Relaxed point defects in V2MoO8 (Cmm2)

Each is one defect in a periodic cell, named by the atoms that it adds and removes. Nearby atoms may have rearranged, and its site needn't be the most stable one. Unless it was free, the lattice is the bulk crystal's, which may come from another functional.

Si in place of one V atom (Mo9O72SiV17, charge -1), loosely relaxed in r2SCAN+rVV10:
99
Lattice="-10.9223 0 0 -5.4611 -9.5722 0 0 0 12.1864" pbc="T T T"
Mo -5.457 -9.39 0.101
V -10.909 -3.539 0.058
Mo -7.281 -0.032 0.103
Mo -3.624 -0.024 0.104
O -3.72 -5.653 0.191
O -7.211 -5.637 0.189
O -5.456 -4.172 0.206
O -5.467 -7.565 0.274
O -12.737 -7.716 0.397
O -9.076 -7.721 0.399
O -10.919 -5.577 0.374
O -12.777 -4.035 0.356
O -9.061 -4.031 0.352
O -7.213 -1.906 0.425
O -3.728 -1.905 0.415
O -10.915 -1.834 0.41
O -10.919 -9.552 0.472
O -9.1 -0.016 0.501
O -1.812 -0.038 0.512
O -10.913 -3.602 2.447
O -5.449 -9.42 2.48
O -12.813 -5.997 2.475
O -9.062 -5.997 2.478
O -7.221 -3.619 2.489
O -3.682 -3.621 2.483
O -7.267 -0.008 2.466
O -3.64 -0.005 2.465
O -5.479 -6.055 2.576
V -12.776 -5.977 4.083
V -9.122 -5.977 4.084
V -10.903 -3.591 4.058
V -7.253 -3.607 4.097
V -3.63 -3.607 4.092
Mo -5.444 -9.537 4.177
V -5.488 -5.984 4.173
Mo -7.263 -0.005 4.162
Mo -3.626 -0.004 4.162
O -10.931 -5.576 4.386
O -12.741 -3.992 4.393
O -9.104 -3.991 4.395
O -10.936 -1.852 4.39
O -12.732 -7.708 4.468
O -9.105 -7.708 4.472
O -7.298 -5.572 4.471
O -3.643 -5.574 4.467
O -5.459 -4.005 4.463
O -7.29 -1.872 4.47
O -3.655 -1.872 4.463
O -9.091 -0.002 4.543
O -5.455 -0.006 4.549
O -1.819 -0.002 4.541
O -5.458 -7.706 4.618
O -12.729 -9.557 6.51
O -9.103 -9.562 6.508
O -12.763 -5.986 6.527
O -9.111 -5.982 6.529
O -7.262 -3.591 6.533
O -3.647 -3.584 6.53
O -10.916 -3.535 6.492
O -10.915 -0.083 6.502
O -5.48 -5.968 6.773
V -12.768 -5.958 8.14
V -9.127 -5.956 8.141
V -10.907 -3.572 8.106
V -7.256 -3.586 8.144
V -3.629 -3.585 8.142
Mo -12.733 -9.559 8.208
Mo -9.09 -9.558 8.207
Mo -10.91 -0.007 8.203
V -5.492 -5.959 8.417
O -5.446 -7.789 8.499
O -12.747 -7.704 8.529
O -9.096 -7.701 8.524
O -10.932 -5.556 8.451
O -7.344 -5.531 8.537
O -3.599 -5.531 8.528
O -12.728 -3.975 8.452
O -9.119 -3.972 8.456
O -5.461 -3.927 8.519
O -7.283 -1.855 8.509
O -3.654 -1.855 8.515
O -10.918 -9.57 8.614
O -10.942 -1.886 8.578
O -9.089 -0.042 8.594
O -1.826 -0.029 8.59
O -5.468 -5.995 10.36
O -7.335 -3.528 10.547
O -3.572 -3.538 10.549
O -5.465 -9.524 10.605
O -12.677 -6.015 10.564
O -9.19 -6.02 10.564
O -10.916 -3.577 10.637
O -7.298 -0.034 10.598
O -3.609 -0.026 10.599
Si -5.474 -5.891 11.965
V -7.288 -3.626 12.148
V -12.772 -5.999 12.167
V -9.115 -5.995 12.167
V -3.616 -3.622 12.151

Si in place of one V atom (Mo9O72SiV17, charge +1), loosely relaxed in r2SCAN+rVV10:
99
Lattice="-10.9223 0 0 -5.4611 -9.5722 0 0 0 12.1864" pbc="T T T"
O -6.646 -6.483 -0.001
V -3.708 -3.564 0.035
Mo -16.105 -9.452 0.099
Mo -8.867 -9.533 0.085
Mo -7.081 -0.024 0.056
O -9.185 -3.949 0.217
O -9.203 -7.678 0.321
O -3.663 -5.588 0.336
O -11.045 -5.527 0.298
O -12.836 -3.991 0.253
O -7.046 -1.943 0.34
O -11.029 -1.819 0.336
O -7.112 -9.381 0.45
O -12.808 -7.725 0.355
O -5.525 -4.279 0.444
O -3.628 -1.825 0.432
O -10.813 -9.542 0.451
O -4.877 -7.713 0.524
O -7.614 -5.518 0.468
O -8.927 -0.331 0.469
Si -5.204 -6.015 0.768
O -12.6 -9.554 2.435
O -8.901 -9.472 2.436
O -5.437 -6.017 2.415
O -7.368 -3.58 2.444
O -3.684 -3.62 2.434
O -9.256 -6.068 2.527
O -12.811 -6.026 2.49
O -10.967 -3.595 2.462
O -10.735 -0.035 2.462
V -7.323 -3.588 4.049
V -3.678 -3.582 4.045
Mo -8.89 -9.548 4.131
V -12.822 -6.004 4.095
V -9.198 -6.007 4.124
V -5.526 -6.016 4.145
V -10.963 -3.636 4.063
Mo -7.087 -0.006 4.128
Mo -10.72 -0.08 4.156
O -7.3 -5.609 4.333
O -5.454 -7.691 4.426
O -10.996 -5.575 4.444
O -3.715 -5.57 4.403
O -12.797 -4 4.391
O -9.146 -4.031 4.409
O -5.514 -3.984 4.376
O -7.346 -1.86 4.426
O -3.638 -1.846 4.374
O -7.166 -9.534 4.543
O -12.752 -7.725 4.49
O -10.931 -1.88 4.468
O -5.36 -0.024 4.5
O -14.472 -9.55 4.579
O -9.137 -7.727 4.554
O -5.535 -5.976 6.345
O -16.258 -9.514 6.507
O -12.819 -5.974 6.489
O -9.156 -5.956 6.512
O -10.964 -3.543 6.543
O -7.353 -3.543 6.516
O -3.668 -3.522 6.48
O -3.477 -0.056 6.502
O -7.086 -0.039 6.502
V -5.535 -5.953 7.969
V -12.814 -5.976 8.099
V -9.178 -5.976 8.123
V -7.325 -3.573 8.125
V -3.668 -3.572 8.088
Mo -16.199 -9.53 8.202
V -10.955 -3.561 8.151
Mo -7.079 -0.001 8.196
Mo -3.444 -0.004 8.195
O -7.307 -5.574 8.416
O -3.719 -5.562 8.408
O -10.986 -5.548 8.427
O -5.502 -4.012 8.403
O -12.735 -7.703 8.476
O -9.135 -7.709 8.472
O -5.464 -7.613 8.512
O -12.805 -3.992 8.456
O -9.144 -3.99 8.478
O -7.326 -1.851 8.544
O -3.647 -1.856 8.534
O -10.938 -1.798 8.503
O -10.818 -9.571 8.619
O -14.47 -9.515 8.57
O -7.183 -9.505 8.619
O -12.823 -6.015 10.514
O -9.234 -5.985 10.457
O -11.02 -3.506 10.486
O -12.6 -9.569 10.551
O -16.178 -9.416 10.592
O -7.208 -3.676 10.55
O -3.834 -3.54 10.622
O -3.44 -0.016 10.584
V -12.802 -6.01 12.121
V -9.338 -5.977 12.063
V -11 -3.485 12.1
V -7.293 -3.614 12.154

Si in place of one V atom (Mo9O72SiV17, charge +3), loosely relaxed in r2SCAN+rVV10:
99
Lattice="-10.9223 0 0 -5.4611 -9.5722 0 0 0 12.1864" pbc="T T T"
V -7.356 -3.58 0.042
Mo -8.905 -9.548 0.104
V -12.849 -6.038 0.103
V -9.104 -6.031 0.1
V -3.639 -3.569 0.052
Mo -10.781 -0.197 0.079
Mo -7.138 -0.001 0.086
O -5.464 -7.505 0.292
O -10.968 -5.645 0.325
O -9.141 -4.051 0.348
O -12.782 -4.024 0.35
O -10.909 -1.951 0.324
O -5.502 -4.009 0.439
O -7.414 -1.861 0.368
O -3.586 -1.839 0.384
O -5.395 -0.05 0.384
O -14.55 -9.458 0.495
O -7.149 -9.421 0.52
O -12.744 -7.726 0.514
O -9.17 -7.735 0.527
O -7.235 -5.601 0.491
O -3.77 -5.579 0.492
Si -5.506 -5.678 0.747
O -16.283 -9.556 2.409
O -12.818 -5.953 2.449
O -5.507 -5.887 2.391
O -10.962 -3.597 2.444
O -7.147 -0.046 2.432
O -9.142 -5.956 2.451
O -7.33 -3.529 2.461
O -3.666 -3.525 2.46
O -3.497 -0.035 2.45
Mo -12.567 -9.569 4.125
Mo -8.92 -9.558 4.143
V -12.815 -5.983 4.065
V -9.167 -5.979 4.067
V -5.525 -5.975 4.132
V -10.95 -3.626 4.05
V -7.307 -3.544 4.074
V -3.663 -3.547 4.074
Mo -10.765 -0.061 4.111
O -12.767 -7.695 4.427
O -9.15 -7.69 4.437
O -5.467 -7.637 4.359
O -10.977 -5.573 4.366
O -7.307 -5.558 4.357
O -3.715 -5.546 4.365
O -12.785 -3.988 4.401
O -9.149 -3.992 4.4
O -5.506 -3.934 4.394
O -10.959 -1.849 4.412
O -10.85 -9.565 4.508
O -14.517 -9.496 4.513
O -7.385 -1.829 4.476
O -3.623 -1.83 4.482
O -7.193 -9.464 4.555
O -5.521 -5.962 6.337
O -9.158 -5.98 6.45
O -16.259 -9.567 6.482
O -12.811 -5.982 6.453
O -10.97 -3.547 6.508
O -7.329 -3.537 6.507
O -3.682 -3.535 6.511
O -7.129 -0.007 6.51
O -3.549 -0.007 6.502
V -5.533 -5.976 7.962
V -12.817 -5.983 8.063
V -9.172 -5.982 8.06
V -10.962 -3.579 8.113
V -7.321 -3.567 8.116
V -3.678 -3.566 8.119
Mo -16.225 -9.564 8.173
Mo -12.573 -9.562 8.2
Mo -8.95 -9.559 8.191
O -10.979 -5.573 8.415
O -7.315 -5.583 8.39
O -3.718 -5.577 8.398
O -9.145 -4.014 8.449
O -5.51 -4.024 8.445
O -12.769 -7.687 8.493
O -9.154 -7.688 8.49
O -5.491 -7.644 8.467
O -12.798 -4.01 8.456
O -10.962 -1.845 8.526
O -14.51 -9.532 8.587
O -7.22 -9.527 8.576
O -7.339 -1.854 8.554
O -3.678 -1.85 8.558
O -10.862 -9.561 8.655
O -16.298 -9.565 10.586
O -12.696 -9.507 10.588
O -8.902 -9.496 10.605
O -10.961 -3.715 10.555
O -7.291 -3.659 10.627
O -3.718 -3.633 10.638
O -12.918 -6.059 10.688
O -9.03 -6.074 10.687
O -5.479 -6.638 11.398
V -10.96 -3.77 12.154

Si in place of one V atom (Mo9O72SiV17, atomic moments summing to 0.8 μB), loosely relaxed in r2SCAN+rVV10:
99
Lattice="-10.9223 0 0 -5.4611 -9.5722 0 0 0 12.1864" pbc="T T T"
V -10.942 -3.536 0.037
Mo -16.244 -9.401 0.114
Si -5.498 -5.883 0.062
Mo -7.148 -0.03 0.097
Mo -3.486 -0.019 0.104
O -7.23 -5.65 0.208
O -3.758 -5.644 0.224
O -5.492 -4.13 0.335
O -12.807 -4.027 0.341
O -9.094 -4.043 0.335
O -12.774 -7.711 0.378
O -9.078 -7.726 0.395
O -5.447 -7.591 0.362
O -10.955 -5.598 0.352
O -7.235 -1.903 0.426
O -3.738 -1.881 0.427
O -10.907 -1.845 0.387
O -10.862 -9.537 0.474
O -9.033 -0.025 0.506
O -1.74 -0.045 0.514
O -12.827 -6.004 2.449
O -5.52 -5.984 2.401
O -16.257 -9.517 2.46
O -9.136 -6.005 2.455
O -10.958 -3.592 2.456
O -7.321 -3.59 2.472
O -3.684 -3.589 2.463
O -7.153 -0.006 2.462
O -3.513 -0.004 2.466
V -5.529 -5.978 4.018
V -12.816 -5.988 4.056
V -9.166 -5.988 4.062
V -10.953 -3.597 4.066
V -7.316 -3.596 4.078
V -3.672 -3.597 4.071
Mo -16.219 -9.562 4.156
Mo -7.114 -0.005 4.158
Mo -3.47 -0.003 4.162
O -10.976 -5.578 4.389
O -7.325 -5.58 4.387
O -3.702 -5.578 4.385
O -12.787 -4.007 4.402
O -9.151 -4.008 4.409
O -5.507 -4.007 4.401
O -10.956 -1.853 4.43
O -12.759 -7.709 4.464
O -9.133 -7.71 4.47
O -5.484 -7.683 4.463
O -7.331 -1.862 4.474
O -3.669 -1.864 4.469
O -5.387 -0.004 4.55
O -14.493 -9.554 4.558
O -7.205 -9.556 4.564
O -16.249 -9.57 6.52
O -8.988 -9.555 6.509
O -12.6 -9.544 6.515
O -9.131 -5.992 6.548
O -10.978 -3.553 6.538
O -7.323 -3.62 6.54
O -3.697 -3.616 6.541
O -12.859 -6 6.555
O -5.531 -5.99 6.628
V -10.968 -3.578 8.148
V -7.32 -3.592 8.15
Mo -16.217 -9.568 8.219
Mo -12.575 -9.566 8.212
Mo -8.941 -9.565 8.205
V -12.825 -5.981 8.163
V -9.18 -5.977 8.156
V -5.541 -5.982 8.233
V -3.688 -3.59 8.15
O -9.142 -7.715 8.541
O -10.985 -5.573 8.451
O -7.35 -5.565 8.549
O -12.795 -3.998 8.483
O -9.163 -3.995 8.48
O -5.517 -3.972 8.493
O -7.341 -1.853 8.489
O -3.689 -1.856 8.5
O -12.776 -7.716 8.554
O -5.506 -7.737 8.56
O -3.701 -5.569 8.553
O -10.979 -1.853 8.555
O -9.033 0.001 8.622
O -5.396 -0.005 8.64
O -1.763 -0.005 8.606
O -16.279 -9.495 10.612
O -12.742 -6 10.56
O -9.213 -6.019 10.563
O -5.514 -5.932 10.561
O -10.954 -3.577 10.614
O -7.324 -3.529 10.56
O -3.668 -3.527 10.573
O -7.191 -0.052 10.592
O -3.499 -0.038 10.599
V -12.797 -6.001 12.167
V -9.166 -5.999 12.169
V -7.314 -3.613 12.164
V -3.66 -3.597 12.178

Si in place of one V atom (Mo9O72SiV17, charge +2, atomic moments summing to 0.9 μB), loosely relaxed in r2SCAN+rVV10:
99
Lattice="-10.9223 0 0 -5.4611 -9.5722 0 0 0 12.1864" pbc="T T T"
Mo -12.534 -9.551 0.062
Mo -8.856 -9.557 0.088
Mo -16.098 -9.452 0.128
V -7.281 -3.573 0.064
V -3.699 -3.561 0.052
O -9.229 -7.687 0.334
O -12.833 -3.968 0.274
O -9.152 -4.003 0.293
O -12.829 -7.714 0.357
O -7.573 -5.627 0.397
O -3.648 -5.578 0.35
O -11.074 -5.531 0.358
O -7.04 -1.918 0.387
O -11.036 -1.799 0.364
O -3.633 -1.82 0.446
O -10.813 -9.527 0.458
O -7.121 -9.349 0.457
O -5.525 -4.305 0.464
O -8.932 -0.315 0.478
O -4.904 -7.683 0.578
Si -5.147 -5.997 0.841
O -12.608 -9.531 2.425
O -8.896 -9.489 2.428
O -5.491 -6.005 2.425
O -10.966 -3.59 2.443
O -7.343 -3.632 2.425
O -3.703 -3.624 2.434
O -9.18 -6.052 2.465
O -12.836 -6.045 2.468
O -10.746 -0.053 2.467
V -10.962 -3.659 4.047
V -7.315 -3.595 4.038
V -3.683 -3.586 4.048
Mo -8.886 -9.556 4.122
V -12.826 -6.017 4.076
V -9.182 -6.014 4.074
Mo -7.088 -0.006 4.118
V -5.528 -6.03 4.188
Mo -10.721 -0.114 4.162
O -7.302 -5.613 4.349
O -5.447 -7.693 4.419
O -10.984 -5.595 4.378
O -3.725 -5.584 4.385
O -12.794 -4.02 4.372
O -9.145 -4.039 4.381
O -5.515 -3.977 4.388
O -7.357 -1.867 4.379
O -3.621 -1.849 4.368
O -7.167 -9.516 4.547
O -12.754 -7.729 4.489
O -9.15 -7.723 4.509
O -10.941 -1.899 4.468
O -5.365 -0.034 4.486
O -14.48 -9.554 4.58
O -5.537 -5.982 6.339
O -12.804 -5.96 6.45
O -16.263 -9.519 6.509
O -9.148 -5.952 6.469
O -10.956 -3.531 6.53
O -7.354 -3.524 6.49
O -3.666 -3.523 6.453
O -7.091 -0.062 6.491
O -3.476 -0.044 6.488
V -5.529 -5.953 7.965
V -12.806 -5.971 8.058
V -9.173 -5.971 8.079
V -10.952 -3.555 8.135
V -7.325 -3.565 8.097
V -3.665 -3.568 8.062
Mo -8.905 -9.57 8.181
Mo -16.2 -9.532 8.203
Mo -7.078 -0.001 8.183
O -12.735 -7.694 8.448
O -7.31 -5.563 8.411
O -3.711 -5.554 8.382
O -10.981 -5.541 8.4
O -12.798 -3.987 8.441
O -5.501 -4.007 8.393
O -9.142 -7.696 8.455
O -5.467 -7.605 8.52
O -9.14 -3.99 8.462
O -7.329 -1.852 8.55
O -3.647 -1.853 8.516
O -10.943 -1.798 8.521
O -10.824 -9.566 8.611
O -14.476 -9.508 8.575
O -7.191 -9.493 8.622
O -12.813 -5.994 10.535
O -9.293 -5.985 10.496
O -12.595 -9.563 10.56
O -16.174 -9.396 10.625
O -7.215 -3.671 10.646
O -10.982 -3.514 10.558
O -3.838 -3.54 10.645
O -3.443 -0.025 10.589
O -6.636 -6.475 12.137
V -12.812 -5.993 12.137
V -9.422 -6.012 12.097
V -10.986 -3.474 12.167

One O vacancy (Mo9O71V18), relaxed in r2SCAN+rVV10:
98
Lattice="10.9223 0 0 -16.3834 9.5722 0 0 0 12.1864" pbc="T T T"
Mo -12.741 9.566 0.081
Mo -9.103 9.566 0.081
Mo -5.461 9.559 0.075
O -5.461 3.994 0.328
O -1.765 3.982 0.327
O 1.765 3.982 0.327
O -7.293 5.579 0.321
O -3.629 5.579 0.321
O 3.657 1.894 0.398
O 7.265 1.894 0.398
O 0 1.986 0.377
O 0 5.594 0.398
O -12.768 7.688 0.358
O -9.076 7.688 0.358
O -5.461 7.709 0.354
O 1.809 0.059 0.475
O 9.113 0.059 0.475
O -10.922 9.566 0.486
V 0 3.631 0.846
O -3.586 3.578 2.477
O 0 3.638 2.484
O 3.586 3.578 2.477
O -9.115 5.991 2.484
O -5.461 5.96 2.462
O -1.808 5.991 2.484
O -5.461 9.534 2.463
O -12.771 9.57 2.454
O -9.074 9.57 2.454
V -5.461 5.878 4.042
Mo 3.633 0.007 4.149
Mo 7.29 0.007 4.149
V -3.633 3.587 4.061
V 3.633 3.587 4.061
V -9.114 5.996 4.068
V -1.809 5.996 4.068
Mo -5.461 9.433 4.158
O 0 1.928 4.405
O -5.461 3.948 4.375
O -1.776 3.972 4.417
O 1.776 3.972 4.417
O -7.286 5.55 4.409
O -3.636 5.55 4.409
O 0 5.639 4.442
O 3.639 1.888 4.47
O 7.283 1.888 4.47
V 0 3.568 4.484
O -5.461 7.64 4.463
O -12.8 7.701 4.458
O -9.044 7.701 4.458
O -10.922 9.557 4.501
O 1.794 0.041 4.562
O 9.128 0.041 4.562
O 0 3.584 6.383
O 3.643 0.005 6.511
O 7.279 0.005 6.511
O 0 0.063 6.521
O -3.616 3.594 6.532
O 3.616 3.594 6.532
O -9.103 5.994 6.532
O -5.461 5.957 6.53
O -1.819 5.994 6.532
V 0 3.602 8.043
V -3.631 3.602 8.119
V 3.631 3.602 8.119
V -5.461 5.93 8.112
V -9.1 5.99 8.121
V -1.822 5.99 8.121
Mo 3.642 0.013 8.209
Mo 7.281 0.013 8.209
Mo -5.461 9.536 8.22
O 3.654 1.898 8.515
O 7.268 1.898 8.515
O -5.461 3.992 8.452
O -1.778 3.989 8.458
O 1.778 3.989 8.458
O -7.287 5.58 8.473
O -3.635 5.58 8.473
O 0 5.566 8.471
O -12.769 7.702 8.516
O -9.075 7.702 8.516
O -5.461 7.709 8.472
O 1.811 0.061 8.606
O 9.112 0.061 8.606
O 0 1.993 8.558
O -10.922 9.571 8.593
O 0 0.03 10.564
O 3.645 0.013 10.571
O 7.277 0.013 10.571
O -3.617 3.585 10.593
O 3.617 3.585 10.593
O -9.144 5.967 10.565
O -5.461 5.987 10.572
O -1.778 5.967 10.565
V -9.114 5.961 12.15
V -1.808 5.961 12.15
V -3.633 3.591 12.179
V 3.633 3.591 12.179
V -5.461 5.952 12.155

N in place of one O atom (Mo9NO71V18, charge -1), loosely relaxed in r2SCAN+rVV10:
99
Lattice="-10.9223 0 0 -5.4611 -9.5722 0 0 0 12.1864" pbc="T T T"
V -12.786 -5.979 0.02
V -9.146 -5.98 0.023
V -5.505 -5.975 0.026
V -10.922 -3.602 0.033
V -7.281 -3.596 0.029
V -3.641 -3.596 0.031
Mo -10.827 -0.003 0.131
Mo -7.184 -0.001 0.086
Mo -3.566 -0.001 0.083
O -10.951 -5.581 0.349
O -7.31 -5.574 0.349
O -3.665 -5.572 0.349
O -7.277 -9.559 0.435
O -12.765 -7.706 0.398
O -9.134 -7.705 0.405
O -5.485 -7.697 0.385
O -12.763 -3.999 0.355
O -9.12 -3.999 0.354
O -5.481 -3.99 0.355
O -10.967 -1.87 0.385
O -7.321 -1.862 0.397
O -3.685 -1.862 0.4
O -14.519 -9.568 0.465
O -10.9 -9.568 0.507
O -12.749 -6.003 2.448
O -9.123 -5.996 2.448
O -5.48 -5.998 2.426
O -10.916 -3.573 2.43
O -3.645 -3.574 2.449
O -7.235 -0.005 2.448
O -3.654 -0.006 2.445
N -0.007 -0.009 2.421
O -7.271 -3.571 2.453
V -5.483 -5.997 4.041
V -10.903 -3.577 4.045
V -12.755 -5.978 4.06
V -9.13 -5.978 4.06
V -7.257 -3.598 4.065
V -3.63 -3.601 4.061
Mo -7.277 -0.001 4.145
Mo -3.64 -0.004 4.143
Mo -0.005 -0.004 4.081
O -10.928 -5.567 4.406
O -7.288 -5.577 4.389
O -3.641 -5.574 4.387
O -12.743 -4.003 4.39
O -9.097 -3.998 4.394
O -5.457 -4.01 4.405
O -7.322 -9.559 4.538
O -12.699 -7.695 4.466
O -9.123 -7.689 4.461
O -5.424 -7.674 4.478
O -10.934 -1.9 4.486
O -7.239 -1.887 4.472
O -3.665 -1.884 4.466
O -9.044 -0.019 4.511
O -5.447 0 4.602
O -12.767 -5.987 6.533
O -9.118 -5.987 6.533
O -5.484 -5.996 6.54
O -10.918 -3.579 6.54
O -7.286 -3.59 6.535
O -3.634 -3.587 6.534
O -7.308 0.001 6.522
O -3.567 -0.001 6.525
O -10.882 0 6.569
V -12.774 -5.975 8.139
V -9.133 -5.976 8.14
V -5.493 -5.977 8.144
V -10.908 -3.596 8.144
V -7.269 -3.599 8.141
V -3.628 -3.598 8.14
Mo -7.248 0 8.211
Mo -3.587 -0.001 8.214
Mo -10.874 0 8.252
O -12.738 -7.702 8.529
O -9.101 -7.703 8.529
O -10.937 -5.578 8.47
O -7.298 -5.574 8.475
O -3.655 -5.573 8.474
O -12.749 -3.999 8.476
O -9.106 -4 8.478
O -5.466 -3.995 8.472
O -7.293 -1.871 8.53
O -3.657 -1.87 8.53
O -5.441 0 8.547
O -5.457 -7.698 8.556
O -10.933 -1.875 8.555
O -1.801 0 8.637
O -9.073 0 8.651
O -9.104 -9.57 10.573
O -12.773 -5.989 10.594
O -9.133 -5.992 10.597
O -5.49 -5.967 10.599
O -10.932 -3.605 10.606
O -7.29 -3.585 10.604
O -3.65 -3.584 10.605
O -10.876 -0.002 10.61
O -7.182 0 10.575

N in place of one O atom (Mo9NO71V18, charge +1), loosely relaxed in r2SCAN+rVV10:
99
Lattice="-10.9223 0 0 -5.4611 -9.5722 0 0 0 12.1864" pbc="T T T"
V -12.808 -5.966 0.027
Mo -12.467 -9.534 0.06
Mo -8.834 -9.528 0.098
O -10.907 -1.734 0.149
O -10.979 -5.532 0.32
O -7.304 -5.527 0.304
O -3.726 -5.519 0.321
O -12.787 -3.946 0.281
O -9.15 -3.949 0.284
O -7.389 -1.792 0.325
O -3.611 -1.818 0.346
O -12.799 -7.705 0.429
O -9.122 -7.669 0.391
O -5.512 -3.956 0.363
O -10.783 -9.55 0.6
O -7.118 -9.442 0.573
V -5.537 -5.9 0.739
O -15.567 -9.19 1.755
O -12.837 -5.919 2.349
O -7.481 -0.036 2.32
O -5.534 -6.109 2.378
O -9.156 -5.984 2.38
O -7.331 -3.562 2.366
O -3.707 -3.525 2.392
O -10.981 -3.412 2.396
O -8.84 -9.561 2.462
N -16.102 -9.496 2.799
V -12.82 -5.97 3.959
V -9.213 -5.977 3.987
V -10.977 -3.584 4.002
V -7.323 -3.574 3.974
V -3.704 -3.552 3.998
Mo -7.268 -0.01 4.012
Mo -8.99 -9.556 4.15
O -10.958 -9.503 4.259
O -12.767 -7.654 4.318
O -10.999 -5.56 4.304
O -7.314 -5.592 4.309
O -3.751 -5.569 4.299
O -12.825 -3.986 4.337
O -9.148 -4.012 4.326
O -5.532 -3.943 4.348
O -9.182 -7.667 4.43
V -5.545 -5.987 4.411
O -7.346 -1.865 4.376
O -3.743 -1.843 4.435
O -5.512 -7.646 4.527
Mo -10.807 -0.079 4.521
O -10.978 -1.962 4.632
O -7.31 -9.521 4.737
O -14.414 -9.467 4.802
O -5.522 -5.871 6.339
O -9.319 -9.547 6.419
O -12.519 -9.559 6.546
O -12.848 -5.989 6.514
O -9.144 -5.967 6.52
O -3.68 -3.561 6.526
O -7.358 -3.541 6.533
O -16.077 -9.57 6.588
O -10.958 -3.632 6.572
V -5.528 -5.949 7.996
Mo -8.977 -9.545 8.08
O -7.229 -9.511 8.133
V -12.835 -5.979 8.12
V -9.163 -5.981 8.126
V -7.329 -3.553 8.14
V -3.681 -3.547 8.134
Mo -12.556 -9.552 8.231
V -10.964 -3.637 8.17
Mo -10.704 -0.036 8.305
O -5.462 -7.602 8.439
O -7.283 -5.572 8.443
O -12.796 -7.686 8.528
O -9.119 -7.7 8.512
O -10.985 -5.595 8.45
O -3.746 -5.552 8.454
O -12.802 -4.003 8.482
O -9.14 -4.02 8.497
O -5.513 -3.976 8.452
O -10.929 -1.845 8.526
O -7.377 -1.828 8.54
O -3.646 -1.815 8.505
O -10.843 -9.549 8.658
O -14.479 -9.506 8.823
O -5.857 -9.455 10.29
O -10.972 -3.608 10.522
O -7.286 -3.563 10.543
O -3.73 -3.549 10.54
O -12.298 -9.504 10.573
O -8.812 -9.515 10.591
O -12.818 -5.996 10.606
O -9.16 -5.98 10.568
O -14.509 -9.452 11.774
Mo -16.233 -9.435 11.933
V -10.961 -3.505 12.128
V -7.332 -3.543 12.149
V -3.673 -3.547 12.147
O -5.481 -7.479 12.175
V -9.19 -5.956 12.176

N in place of one O atom (Mo9NO71V18, charge +3), loosely relaxed in r2SCAN+rVV10:
99
Lattice="-10.9223 0 0 -5.4611 -9.5722 0 0 0 12.1864" pbc="T T T"
V -12.831 -5.992 0.032
V -9.149 -5.982 0.038
V -7.364 -3.515 0.05
Mo -12.593 -9.534 0.083
Mo -8.882 -9.501 0.101
V -3.639 -3.513 0.052
Mo -10.769 -0.146 0.073
O -10.976 -5.58 0.293
O -12.795 -4.017 0.34
O -9.145 -4.015 0.349
O -7.27 -5.603 0.435
O -3.762 -5.586 0.41
O -7.509 -1.808 0.388
O -3.454 -1.796 0.413
O -5.387 -0.09 0.354
O -14.565 -9.318 0.51
O -7.115 -9.239 0.479
O -12.683 -7.683 0.461
O -9.227 -7.69 0.463
O -5.507 -3.817 0.501
O -10.991 -1.896 0.45
V -5.522 -5.636 0.939
O -8.938 -9.555 2.435
O -16.301 -9.491 2.434
O -10.961 -3.678 2.44
O -7.353 -3.588 2.441
O -3.657 -3.589 2.441
O -7.128 -0.008 2.424
O -5.501 -6.107 2.514
O -12.831 -6.004 2.472
O -9.151 -6.01 2.474
V -10.956 -3.682 4.045
Mo -8.918 -9.57 4.132
V -12.819 -6.019 4.078
V -9.18 -6.016 4.08
V -7.316 -3.577 4.052
V -3.668 -3.578 4.052
Mo -10.763 -0.103 4.122
Mo -7.106 -0.012 4.118
O -10.982 -5.612 4.398
O -7.296 -5.607 4.381
O -3.725 -5.581 4.396
O -12.79 -4.025 4.402
O -9.144 -4.037 4.405
O -5.509 -3.962 4.358
O -10.951 -1.892 4.357
O -7.379 -1.865 4.435
O -3.611 -1.86 4.432
O -14.505 -9.54 4.499
O -12.756 -7.732 4.47
O -9.164 -7.728 4.482
O -5.456 -7.677 4.517
V -5.528 -6.007 4.51
O -5.382 -0.046 4.506
O -7.192 -9.501 4.554
O -5.519 -5.844 6.36
O -10.809 -0.095 6.448
O -12.852 -6.002 6.499
O -9.113 -5.999 6.493
O -10.963 -3.595 6.497
O -7.296 -3.552 6.536
O -3.707 -3.547 6.536
O -7.12 -0.029 6.506
O -3.522 -0.023 6.509
V -5.523 -5.975 8.024
V -12.828 -6.002 8.105
V -9.153 -5.995 8.1
V -10.956 -3.647 8.099
V -7.307 -3.569 8.142
V -3.677 -3.569 8.142
Mo -10.768 -0.086 8.142
Mo -8.929 -9.569 8.198
Mo -7.111 -0.004 8.197
O -5.456 -7.645 8.316
O -10.974 -5.592 8.424
O -14.518 -9.523 8.547
O -12.766 -7.707 8.517
O -9.145 -7.703 8.521
O -7.28 -5.591 8.453
O -3.737 -5.574 8.461
O -12.792 -4.023 8.464
O -9.137 -4.029 8.462
O -5.503 -3.999 8.5
O -10.956 -1.88 8.493
O -7.186 -9.485 8.591
O -7.357 -1.849 8.564
O -3.629 -1.841 8.564
O -5.387 -0.001 8.631
O -12.707 -9.512 10.587
O -8.893 -9.51 10.605
O -12.889 -6.021 10.618
O -9.069 -6.01 10.625
O -10.961 -3.577 10.582
O -7.276 -3.593 10.639
O -3.744 -3.554 10.641
O -10.777 -0.114 10.569
O -5.565 -6.982 10.804
N -5.483 -7.321 11.943
V -10.962 -3.671 12.179
